Relaxed surfaces of RbAs4O6I (P6/mmm)

Miller indices refer to the conventional cell with roughly a = 5.3 Å, c = 9.2 Å. A slab's termination, or an adsorbate's site, needn't be the most stable one. Unless it was free, the lattice is the bulk crystal's, which may come from another functional.

A (0001) slab (16 As, 4 I, 24 O and 4 Rb atoms), relaxed in r2SCAN+rVV10:
48
Lattice="5.2888 0 0 0 9.1605 0 0 0 34.2839" pbc="T T F"
I 0 0 8.283
As 2.644 1.528 9.829
As 2.644 7.632 9.829
As 0 3.051 9.904
As 0 6.11 9.904
O 2.644 0 10.787
O 1.339 2.313 10.843
O 3.95 2.313 10.843
O 1.339 6.847 10.843
O 3.95 6.847 10.843
O 0 4.58 10.886
Rb 0 0 12.483
Rb 2.644 4.58 12.59
O 2.644 0 14.21
O 1.321 2.29 14.222
O 3.967 2.29 14.222
O 0 4.58 14.233
O 1.321 6.871 14.222
O 3.967 6.871 14.222
As 2.644 1.523 15.189
As 0 3.049 15.199
As 0 6.111 15.199
As 2.644 7.638 15.189
I 2.644 4.58 17.133
I 0 0 17.151
As 2.644 1.531 19.085
As 0 3.058 19.095
As 0 6.103 19.095
As 2.644 7.63 19.085
O 2.644 0 20.051
O 1.323 2.29 20.062
O 3.966 2.29 20.062
O 0 4.58 20.073
O 1.323 6.87 20.062
O 3.966 6.87 20.062
Rb 0 0 21.694
Rb 2.644 4.58 21.801
O 2.644 0 23.398
O 1.306 2.267 23.441
O 3.983 2.267 23.441
O 1.306 6.894 23.441
O 3.983 6.894 23.441
O 0 4.58 23.497
As 2.644 1.53 24.38
As 2.644 7.631 24.38
As 0 3.052 24.455
As 0 6.109 24.455
I 2.644 4.58 26.001

A (0001) slab (24 As, 6 I, 36 O and 6 Rb atoms), relaxed in r2SCAN+rVV10 with the first 26 atoms held:
72
Lattice="5.2888 0 0 0 9.1605 0 0 0 43.4758" pbc="T T F"
I 0 0 17.142
I 2.644 4.58 17.142
As 2.644 1.527 19.087
As 0 3.054 19.087
As 0 6.107 19.087
As 2.644 7.634 19.087
O 2.644 0 20.059
O 1.322 2.29 20.059
O 3.967 2.29 20.059
O 0 4.58 20.059
O 1.322 6.87 20.059
O 3.967 6.87 20.059
Rb 0 0 21.738
Rb 2.644 4.58 21.738
O 2.644 0 23.416
O 1.322 2.29 23.416
O 3.967 2.29 23.416
O 0 4.58 23.416
O 1.322 6.87 23.416
O 3.967 6.87 23.416
As 2.644 1.527 24.389
As 0 3.054 24.389
As 0 6.107 24.389
As 2.644 7.634 24.389
I 0 0 26.334
I 2.644 4.58 26.334
I 0 0 8.283
As 2.644 1.528 9.829
As 2.644 7.632 9.829
As 0 3.051 9.904
As 0 6.11 9.904
O 2.644 0 10.787
O 1.339 2.313 10.843
O 3.95 2.313 10.843
O 1.339 6.847 10.843
O 3.95 6.847 10.843
O 0 4.58 10.886
Rb 0 0 12.483
Rb 2.644 4.58 12.59
O 2.644 0 14.21
O 1.321 2.29 14.222
O 3.967 2.29 14.222
O 0 4.58 14.233
O 1.321 6.871 14.222
O 3.967 6.871 14.222
As 2.644 1.523 15.189
As 0 3.049 15.199
As 0 6.111 15.199
As 2.644 7.638 15.189
As 2.644 1.531 28.277
As 0 3.058 28.287
As 0 6.103 28.287
As 2.644 7.63 28.277
O 2.644 0 29.243
O 1.323 2.29 29.254
O 3.966 2.29 29.254
O 0 4.58 29.265
O 1.323 6.87 29.254
O 3.966 6.87 29.254
Rb 0 0 30.886
Rb 2.644 4.58 30.993
O 2.644 0 32.59
O 1.306 2.267 32.633
O 3.983 2.267 32.633
O 1.306 6.894 32.633
O 3.983 6.894 32.633
O 0 4.58 32.689
As 2.644 1.53 33.572
As 0 3.052 33.647
As 0 6.109 33.647
As 2.644 7.631 33.572
I 2.644 4.58 35.193
